Relaxed structures: P2/c MgWO4(010) on P-4m2 CdZnTe2(100) [zincblende (110)]

4 cells of MgWO4(010) on 3 of CdZnTe2(100), with [100] along [010]; the film is strained by −2.4% and −4.9% in the plane and +3.8% along its normal. The learned potential PET-MAD placed the film on the substrate, for up to three pairs of terminations. DFT then relaxed up to 6 Å on each side of the interface, with the rest of the substrate held and the rest of the film rigid, and the same atoms of each slab alone.

The interface (15 Cd, 32 Mg, 128 O, 30 Te, 32 W and 15 Zn atoms), relaxed in r2SCAN+rVV10:
252
Lattice="4.4305 0 0 0 19.1419 0 0 0 60.48" pbc="T T F"
Te 4.429 1.645 7.753
Te 4.429 8.025 7.753
Te 4.429 14.406 7.753
Zn 2.212 2.778 8.542
Zn 2.212 9.159 8.542
Zn 2.212 15.539 8.542
Cd 0.002 0.088 10.097
Cd 0.002 6.468 10.097
Cd 0.002 12.849 10.097
Te 2.215 4.718 10.267
Te 2.215 11.098 10.267
Te 2.215 17.479 10.267
Te 0 1.727 12.422
Zn 2.215 3.19 12.422
Te 0 8.108 12.422
Zn 2.215 9.571 12.422
Te 0 14.489 12.422
Zn 2.215 15.952 12.422
Cd 0 0 14.637
Te 2.215 4.653 14.637
Cd 0 6.381 14.637
Te 2.215 11.034 14.637
Cd 0 12.761 14.637
Te 2.215 17.414 14.637
Te 0 1.727 16.852
Zn 2.215 3.19 16.852
Te 0 8.108 16.852
Zn 2.215 9.571 16.852
Te 0 14.489 16.852
Zn 2.215 15.952 16.852
Cd 0 0 19.067
Te 2.215 4.653 19.067
Cd 0 6.381 19.067
Te 2.215 11.034 19.067
Cd 0 12.761 19.067
Te 2.215 17.414 19.067
Te 0 1.727 21.283
Zn 2.215 3.19 21.283
Te 0 8.108 21.283
Zn 2.215 9.571 21.283
Te 0 14.489 21.283
Zn 2.215 15.952 21.283
Te 2.216 4.685 23.459
Cd 4.429 6.437 23.533
Te 2.208 11.05 23.481
Cd 4.422 12.776 23.524
Te 2.216 17.404 23.481
Cd 0.003 19.118 23.47
Zn 2.278 3.181 25.631
Te 0.05 1.682 25.701
Zn 2.201 9.678 25.747
Te 4.395 14.499 25.743
Zn 2.176 15.947 25.696
Te 4.42 8.191 25.762
Cd 0.068 5.92 27.319
Cd 4.355 18.713 27.483
Te 2.276 4.427 27.894
Cd 4.383 12.71 27.891
Te 2.177 11.084 27.96
Te 2.142 17.191 27.989
O 3.905 12.865 30.495
O 1.581 0.279 30.625
O 3.853 8.013 30.614
O 1.619 14.54 30.598
O 3.885 17.707 30.646
O 3.855 3.296 30.667
O 1.532 5.048 30.741
O 1.6 9.675 30.738
Mg 2.709 11.301 30.966
Mg 2.715 16.145 30.976
Mg 2.71 1.79 31.143
Mg 2.687 6.554 31.164
W 0.511 13.711 31.708
W 0.459 4.153 31.834
W 0.436 8.892 31.794
W 0.538 18.536 31.774
O 1.514 12.21 32.218
O 3.928 15.217 32.197
O 3.919 0.86 32.311
O 1.509 2.679 32.341
O 3.88 10.422 32.25
O 1.548 17.03 32.254
O 3.851 5.617 32.363
O 1.471 7.418 32.358
O 3.911 12.849 33.402
O 1.508 14.593 33.424
O 1.518 0.249 33.491
O 3.899 3.252 33.517
O 1.465 5.03 33.544
O 3.873 8.05 33.503
O 1.464 9.812 33.495
O 3.938 17.621 33.459
W 0.475 11.331 33.916
W 0.503 16.102 33.908
W 0.492 1.749 33.978
W 0.473 6.547 33.997
Mg 2.709 13.716 34.805
Mg 2.719 18.487 34.836
Mg 2.696 4.15 34.865
Mg 2.683 8.949 34.851
O 3.784 1.004 35.124
O 1.626 2.487 35.133
O 3.757 5.811 35.146
O 1.604 7.295 35.147
O 3.76 10.62 35.082
O 1.607 12.082 35.068
O 3.792 15.367 35.061
O 1.634 16.829 35.078
O 1.629 0.083 36.539
O 3.767 3.431 36.536
O 1.629 4.869 36.539
O 3.767 8.216 36.536
O 1.629 9.654 36.539
O 3.767 13.002 36.536
O 1.629 14.44 36.539
O 3.767 17.787 36.536
Mg 2.698 1.757 36.794
Mg 2.698 6.542 36.794
Mg 2.698 11.328 36.794
Mg 2.698 16.113 36.794
W 0.481 4.149 37.701
W 0.481 8.935 37.701
W 0.481 13.72 37.701
W 0.481 18.506 37.701
O 3.901 0.881 38.153
O 1.494 2.633 38.151
O 3.901 5.666 38.153
O 1.494 7.418 38.151
O 3.901 10.452 38.153
O 1.494 12.204 38.151
O 3.901 15.237 38.153
O 1.494 16.989 38.151
O 1.493 0.239 39.364
O 3.9 3.273 39.361
O 1.493 5.024 39.364
O 3.9 8.058 39.361
O 1.493 9.81 39.364
O 3.9 12.844 39.361
O 1.493 14.595 39.364
O 3.9 17.629 39.361
W 0.482 1.757 39.814
W 0.482 6.542 39.814
W 0.482 11.328 39.814
W 0.482 16.113 39.814
Mg 2.698 4.149 40.722
Mg 2.698 8.935 40.722
Mg 2.698 13.72 40.722
Mg 2.698 18.506 40.722
O 3.766 1.039 40.978
O 1.628 2.476 40.978
O 3.766 5.824 40.978
O 1.628 7.262 40.978
O 3.766 10.61 40.978
O 1.628 12.047 40.978
O 3.766 15.395 40.978
O 1.628 16.833 40.978
O 1.629 0.083 42.404
O 3.767 3.431 42.401
O 1.629 4.869 42.404
O 3.767 8.216 42.401
O 1.629 9.654 42.404
O 3.767 13.002 42.401
O 1.629 14.44 42.404
O 3.767 17.787 42.401
Mg 2.698 1.757 42.659
Mg 2.698 6.542 42.659
Mg 2.698 11.328 42.659
Mg 2.698 16.113 42.659
W 0.481 4.149 43.567
W 0.481 8.935 43.567
W 0.481 13.72 43.567
W 0.481 18.506 43.567
O 3.901 0.881 44.019
O 1.494 2.633 44.017
O 3.901 5.666 44.019
O 1.494 7.418 44.017
O 3.901 10.452 44.019
O 1.494 12.204 44.017
O 3.901 15.237 44.019
O 1.494 16.989 44.017
O 1.493 0.239 45.229
O 3.9 3.273 45.226
O 1.493 5.024 45.229
O 3.9 8.058 45.226
O 1.493 9.81 45.229
O 3.9 12.844 45.226
O 1.493 14.595 45.229
O 3.9 17.629 45.226
W 0.482 1.757 45.679
W 0.482 6.542 45.679
W 0.482 11.328 45.679
W 0.482 16.113 45.679
Mg 2.698 4.149 46.588
Mg 2.698 8.935 46.588
Mg 2.698 13.72 46.588
Mg 2.698 18.506 46.588
O 3.766 1.039 46.843
O 1.628 2.476 46.844
O 3.766 5.824 46.843
O 1.628 7.262 46.844
O 3.766 10.61 46.843
O 1.628 12.047 46.844
O 3.766 15.395 46.843
O 1.628 16.833 46.844
O 1.62 0.103 48.261
O 3.775 3.411 48.26
O 1.62 4.888 48.261
O 3.775 8.196 48.26
O 1.62 9.674 48.261
O 3.775 12.982 48.26
O 1.62 14.459 48.261
O 3.775 17.767 48.26
Mg 2.697 1.757 48.541
Mg 2.697 6.543 48.541
Mg 2.697 11.328 48.541
Mg 2.697 16.113 48.541
W 0.482 4.15 49.414
W 0.482 8.935 49.414
W 0.482 13.721 49.414
W 0.482 18.506 49.414
O 3.901 0.864 49.902
O 1.493 2.651 49.897
O 3.901 5.649 49.902
O 1.493 7.437 49.897
O 3.901 10.435 49.902
O 1.493 12.223 49.897
O 3.901 15.22 49.902
O 1.493 17.008 49.897
O 1.494 0.279 51.083
O 3.895 3.235 51.079
O 1.494 5.064 51.083
O 3.895 8.02 51.079
O 1.494 9.85 51.083
O 3.895 12.805 51.079
O 1.494 14.636 51.083
O 3.895 17.591 51.079
W 0.476 1.755 51.624
W 0.476 6.54 51.624
W 0.476 11.326 51.624
W 0.476 16.111 51.624
Mg 2.694 4.147 52.253
Mg 2.694 8.933 52.253
Mg 2.694 13.718 52.253
Mg 2.694 18.504 52.253
O 3.836 0.886 52.746
O 1.545 2.629 52.744
O 3.836 5.671 52.746
O 1.545 7.414 52.744
O 3.836 10.457 52.746
O 1.545 12.2 52.744
O 3.836 15.242 52.746
O 1.545 16.985 52.744

The strained slab of P2/c MgWO4(010) alone (32 Mg, 128 O and 32 W atoms), relaxed in r2SCAN+rVV10:
192
Lattice="4.4305 0 0 0 19.1419 0 0 0 35.84" pbc="T T F"
O 1.552 0.225 6.868
O 3.835 3.287 6.868
O 1.552 5.011 6.868
O 3.835 8.072 6.868
O 1.552 9.796 6.868
O 3.835 12.858 6.869
O 1.552 14.582 6.868
O 3.835 17.643 6.868
Mg 2.694 1.756 7.339
Mg 2.694 6.541 7.339
Mg 2.694 11.327 7.339
Mg 2.694 16.112 7.339
W 0.479 4.149 7.993
W 0.478 8.934 7.993
W 0.478 13.72 7.993
W 0.478 18.505 7.993
O 3.889 0.845 8.525
O 1.498 2.667 8.525
O 3.889 5.631 8.525
O 1.498 7.452 8.525
O 3.889 10.416 8.525
O 1.498 12.237 8.525
O 3.889 15.201 8.525
O 1.498 17.023 8.525
O 1.488 0.249 9.708
O 3.901 3.262 9.708
O 1.488 5.034 9.708
O 3.901 8.047 9.708
O 1.488 9.82 9.708
O 3.901 12.832 9.708
O 1.488 14.605 9.708
O 3.901 17.618 9.708
W 0.48 1.756 10.186
W 0.48 6.541 10.186
W 0.48 11.326 10.186
W 0.48 16.112 10.186
Mg 2.695 4.148 11.067
Mg 2.695 8.934 11.067
Mg 2.695 13.719 11.067
Mg 2.695 18.505 11.067
O 3.773 1.018 11.341
O 1.617 2.493 11.341
O 3.773 5.803 11.341
O 1.617 7.278 11.341
O 3.773 10.589 11.341
O 1.617 12.064 11.341
O 3.773 15.374 11.341
O 1.617 16.849 11.341
O 1.627 0.082 12.768
O 3.764 3.429 12.765
O 1.627 4.867 12.768
O 3.764 8.214 12.765
O 1.627 9.653 12.768
O 3.764 13 12.765
O 1.627 14.438 12.768
O 3.764 17.785 12.765
Mg 2.696 1.756 13.023
Mg 2.696 6.541 13.023
Mg 2.696 11.326 13.023
Mg 2.696 16.112 13.023
W 0.479 4.148 13.931
W 0.479 8.933 13.931
W 0.479 13.719 13.931
W 0.479 18.504 13.931
O 3.899 0.879 14.383
O 1.492 2.631 14.381
O 3.899 5.665 14.383
O 1.492 7.417 14.381
O 3.899 10.45 14.383
O 1.492 12.202 14.381
O 3.899 15.236 14.383
O 1.492 16.988 14.381
O 1.49 0.237 15.593
O 3.898 3.271 15.59
O 1.49 5.023 15.593
O 3.898 8.057 15.59
O 1.49 9.808 15.593
O 3.898 12.842 15.59
O 1.49 14.594 15.593
O 3.898 17.628 15.59
W 0.479 1.755 16.044
W 0.479 6.541 16.044
W 0.479 11.326 16.044
W 0.479 16.112 16.044
Mg 2.695 4.148 16.952
Mg 2.695 8.933 16.952
Mg 2.695 13.719 16.952
Mg 2.695 18.504 16.952
O 3.764 1.037 17.207
O 1.626 2.475 17.208
O 3.764 5.823 17.207
O 1.626 7.26 17.208
O 3.764 10.608 17.207
O 1.626 12.046 17.208
O 3.764 15.394 17.207
O 1.626 16.831 17.208
O 1.627 0.082 18.634
O 3.764 3.429 18.631
O 1.627 4.867 18.634
O 3.764 8.214 18.631
O 1.627 9.653 18.634
O 3.764 13 18.631
O 1.627 14.438 18.634
O 3.764 17.785 18.631
Mg 2.696 1.756 18.889
Mg 2.696 6.541 18.889
Mg 2.696 11.326 18.889
Mg 2.696 16.112 18.889
W 0.479 4.148 19.796
W 0.479 8.933 19.796
W 0.479 13.719 19.796
W 0.479 18.504 19.796
O 3.899 0.879 20.248
O 1.492 2.631 20.247
O 3.899 5.665 20.248
O 1.492 7.417 20.247
O 3.899 10.45 20.248
O 1.492 12.202 20.247
O 3.899 15.236 20.248
O 1.492 16.988 20.247
O 1.49 0.237 21.459
O 3.898 3.271 21.456
O 1.49 5.023 21.459
O 3.898 8.057 21.456
O 1.49 9.808 21.459
O 3.898 12.842 21.456
O 1.49 14.594 21.459
O 3.898 17.628 21.456
W 0.479 1.755 21.909
W 0.479 6.541 21.909
W 0.479 11.326 21.909
W 0.479 16.112 21.909
Mg 2.695 4.148 22.818
Mg 2.695 8.933 22.818
Mg 2.695 13.719 22.818
Mg 2.695 18.504 22.818
O 3.764 1.037 23.073
O 1.626 2.475 23.073
O 3.764 5.823 23.073
O 1.626 7.26 23.073
O 3.764 10.608 23.073
O 1.626 12.046 23.073
O 3.764 15.394 23.073
O 1.626 16.831 23.073
O 1.617 0.101 24.491
O 3.773 3.409 24.489
O 1.617 4.887 24.491
O 3.773 8.195 24.489
O 1.617 9.672 24.491
O 3.773 12.98 24.489
O 1.617 14.458 24.491
O 3.773 17.766 24.489
Mg 2.695 1.756 24.77
Mg 2.695 6.541 24.77
Mg 2.695 11.326 24.77
Mg 2.695 16.112 24.77
W 0.479 4.148 25.643
W 0.479 8.934 25.643
W 0.479 13.719 25.643
W 0.479 18.505 25.643
O 3.898 0.863 26.131
O 1.491 2.65 26.127
O 3.898 5.648 26.131
O 1.491 7.436 26.127
O 3.898 10.433 26.131
O 1.491 12.221 26.127
O 3.898 15.219 26.131
O 1.491 17.006 26.127
O 1.492 0.278 27.312
O 3.892 3.233 27.308
O 1.492 5.063 27.312
O 3.892 8.018 27.308
O 1.492 9.848 27.312
O 3.892 12.804 27.308
O 1.492 14.634 27.312
O 3.892 17.589 27.308
W 0.474 1.753 27.853
W 0.474 6.539 27.853
W 0.474 11.324 27.853
W 0.474 16.11 27.853
Mg 2.692 4.146 28.483
Mg 2.692 8.931 28.483
Mg 2.692 13.717 28.483
Mg 2.692 18.502 28.483
O 3.834 0.884 28.976
O 1.542 2.627 28.974
O 3.834 5.67 28.976
O 1.542 7.413 28.974
O 3.834 10.455 28.976
O 1.542 12.198 28.974
O 3.834 15.241 28.976
O 1.542 16.984 28.974

The interface (15 Cd, 32 Mg, 128 O, 30 Te, 32 W and 15 Zn atoms), relaxed in r2SCAN+rVV10:
252
Lattice="4.4305 0 0 0 19.1419 0 0 0 60.48" pbc="T T F"
Te 2.211 4.465 7.654
Te 2.211 10.846 7.654
Te 2.211 17.226 7.654
Cd 4.427 5.92 8.373
Cd 4.427 12.3 8.373
Cd 4.427 18.681 8.373
Te 4.428 1.747 10.019
Zn 2.213 3.23 9.959
Te 4.428 8.128 10.019
Zn 2.213 9.61 9.959
Te 4.428 14.508 10.019
Zn 2.213 15.991 9.959
Cd 0 0 12.223
Te 2.215 4.653 12.223
Cd 0 6.381 12.223
Te 2.215 11.034 12.223
Cd 0 12.761 12.223
Te 2.215 17.414 12.223
Te 0 1.727 14.438
Zn 2.215 3.19 14.438
Te 0 8.108 14.438
Zn 2.215 9.571 14.438
Te 0 14.489 14.438
Zn 2.215 15.952 14.438
Cd 0 0 16.653
Te 2.215 4.653 16.653
Cd 0 6.381 16.653
Te 2.215 11.034 16.653
Cd 0 12.761 16.653
Te 2.215 17.414 16.653
Te 0 1.727 18.868
Zn 2.215 3.19 18.868
Te 0 8.108 18.868
Zn 2.215 9.571 18.868
Te 0 14.489 18.868
Zn 2.215 15.952 18.868
Cd 0 0 21.084
Te 2.215 4.653 21.084
Cd 0 6.381 21.084
Te 2.215 11.034 21.084
Cd 0 12.761 21.084
Te 2.215 17.414 21.084
Zn 2.212 3.142 23.243
Te 0 1.682 23.344
Te 0.01 8.087 23.312
Zn 2.226 9.55 23.266
Te 4.426 14.45 23.334
Zn 2.212 15.932 23.265
Te 2.195 4.693 25.393
Te 2.247 17.477 25.434
Te 2.222 10.992 25.499
Cd 4.403 6.412 25.592
Cd 0.022 12.742 25.61
Cd 0.025 0.048 25.683
Zn 2.354 15.493 27.1
Zn 2.226 2.879 27.228
Zn 2.088 9.028 27.218
Te 0.017 1.728 27.942
Te 0.14 14.382 27.872
Te 4.3 7.886 27.953
O 3.509 0.001 30.749
O 1.381 3.145 30.71
O 3.537 4.839 30.698
O 1.41 7.923 30.749
O 3.529 9.661 30.732
O 1.353 12.686 30.743
O 1.351 17.453 30.709
O 3.472 14.429 30.793
Mg 0.218 1.581 31.098
Mg 0.239 6.385 31.142
Mg 0.224 11.175 31.246
Mg 0.204 15.949 31.21
W 2.465 3.987 31.836
W 2.477 8.781 31.876
W 2.4 13.551 31.897
W 2.402 18.324 31.857
O 3.47 2.487 32.347
O 1.4 0.688 32.352
O 1.447 5.485 32.355
O 3.501 7.296 32.381
O 1.434 10.251 32.406
O 3.445 12.078 32.417
O 1.373 15.025 32.421
O 3.425 16.838 32.401
O 1.442 3.111 33.545
O 3.426 0.075 33.562
O 3.466 4.864 33.553
O 1.459 7.887 33.571
O 3.466 9.661 33.586
O 1.412 12.658 33.595
O 3.417 14.439 33.601
O 1.402 17.456 33.575
W 2.435 1.594 34.022
W 2.451 6.367 34.033
W 2.441 11.16 34.067
W 2.424 15.957 34.062
Mg 0.232 3.977 34.919
Mg 0.236 8.758 34.933
Mg 0.213 13.563 34.943
Mg 0.209 18.352 34.929
O 1.295 0.865 35.183
O 3.573 2.328 35.181
O 1.313 5.634 35.189
O 3.587 7.103 35.194
O 1.304 10.417 35.216
O 3.575 11.901 35.22
O 1.284 15.219 35.218
O 3.561 16.696 35.214
O 1.291 3.266 36.63
O 3.584 4.704 36.633
O 1.291 8.051 36.63
O 3.584 9.489 36.633
O 1.291 12.836 36.63
O 3.584 14.275 36.633
O 1.291 17.622 36.63
O 3.584 19.06 36.633
Mg 0.222 1.592 36.888
Mg 0.222 6.377 36.888
Mg 0.222 11.163 36.888
Mg 0.222 15.948 36.888
W 2.436 3.985 37.795
W 2.436 8.77 37.795
W 2.436 13.555 37.795
W 2.436 18.341 37.795
O 1.425 0.716 38.248
O 3.449 2.468 38.246
O 1.425 5.501 38.248
O 3.449 7.253 38.246
O 1.425 10.287 38.248
O 3.449 12.039 38.246
O 1.425 15.072 38.248
O 3.449 16.824 38.246
O 3.447 0.074 39.458
O 1.424 3.108 39.455
O 3.447 4.859 39.458
O 1.424 7.893 39.455
O 3.447 9.645 39.458
O 1.424 12.679 39.455
O 3.447 14.43 39.458
O 1.424 17.464 39.455
W 2.437 1.592 39.908
W 2.437 6.377 39.908
W 2.437 11.163 39.908
W 2.437 15.948 39.908
Mg 0.222 3.985 40.817
Mg 0.222 8.77 40.817
Mg 0.222 13.555 40.817
Mg 0.222 18.341 40.817
O 1.29 0.874 41.072
O 3.583 2.311 41.072
O 1.29 5.659 41.072
O 3.583 7.097 41.072
O 1.29 10.445 41.072
O 3.583 11.882 41.072
O 1.29 15.23 41.072
O 3.583 16.668 41.072
O 1.291 3.266 42.495
O 3.584 4.704 42.498
O 1.291 8.051 42.495
O 3.584 9.489 42.498
O 1.291 12.836 42.495
O 3.584 14.275 42.498
O 1.291 17.622 42.495
O 3.584 19.06 42.498
Mg 0.222 1.592 42.753
Mg 0.222 6.377 42.753
Mg 0.222 11.163 42.753
Mg 0.222 15.948 42.753
W 2.436 3.985 43.661
W 2.436 8.77 43.661
W 2.436 13.555 43.661
W 2.436 18.341 43.661
O 1.425 0.716 44.113
O 3.449 2.468 44.111
O 1.425 5.501 44.113
O 3.449 7.253 44.111
O 1.425 10.287 44.113
O 3.449 12.039 44.111
O 1.425 15.072 44.113
O 3.449 16.824 44.111
O 3.447 0.074 45.323
O 1.424 3.108 45.32
O 3.447 4.859 45.323
O 1.424 7.893 45.32
O 3.447 9.645 45.323
O 1.424 12.679 45.32
O 3.447 14.43 45.323
O 1.424 17.464 45.32
W 2.437 1.592 45.774
W 2.437 6.377 45.774
W 2.437 11.163 45.774
W 2.437 15.948 45.774
Mg 0.222 3.985 46.682
Mg 0.222 8.77 46.682
Mg 0.222 13.555 46.682
Mg 0.222 18.341 46.682
O 1.29 0.874 46.938
O 3.583 2.311 46.938
O 1.29 5.659 46.938
O 3.583 7.097 46.938
O 1.29 10.445 46.938
O 3.583 11.882 46.938
O 1.29 15.23 46.938
O 3.583 16.668 46.938
O 1.3 3.246 48.354
O 3.574 4.723 48.355
O 1.3 8.031 48.354
O 3.574 9.509 48.355
O 1.3 12.817 48.354
O 3.574 14.294 48.355
O 1.3 17.602 48.354
O 3.574 19.08 48.355
Mg 0.222 1.592 48.635
Mg 0.222 6.378 48.635
Mg 0.222 11.163 48.635
Mg 0.222 15.948 48.635
W 2.437 3.985 49.508
W 2.437 8.77 49.508
W 2.437 13.556 49.508
W 2.437 18.341 49.508
O 1.425 0.699 49.996
O 3.448 2.486 49.992
O 1.425 5.484 49.996
O 3.448 7.272 49.992
O 1.425 10.27 49.996
O 3.448 12.057 49.992
O 1.425 15.055 49.996
O 3.448 16.843 49.992
O 3.449 0.114 51.177
O 1.419 3.07 51.173
O 3.449 4.899 51.177
O 1.419 7.855 51.173
O 3.449 9.685 51.177
O 1.419 12.64 51.173
O 3.449 14.47 51.177
O 1.419 17.426 51.173
W 2.431 1.59 51.718
W 2.431 6.375 51.718
W 2.431 11.161 51.718
W 2.431 15.946 51.718
Mg 0.219 3.982 52.347
Mg 0.219 8.768 52.347
Mg 0.219 13.553 52.347
Mg 0.219 18.339 52.347
O 1.36 0.721 52.84
O 3.499 2.464 52.839
O 1.36 5.506 52.84
O 3.499 7.249 52.839
O 1.36 10.292 52.84
O 3.499 12.035 52.839
O 1.36 15.077 52.84
O 3.499 16.82 52.839
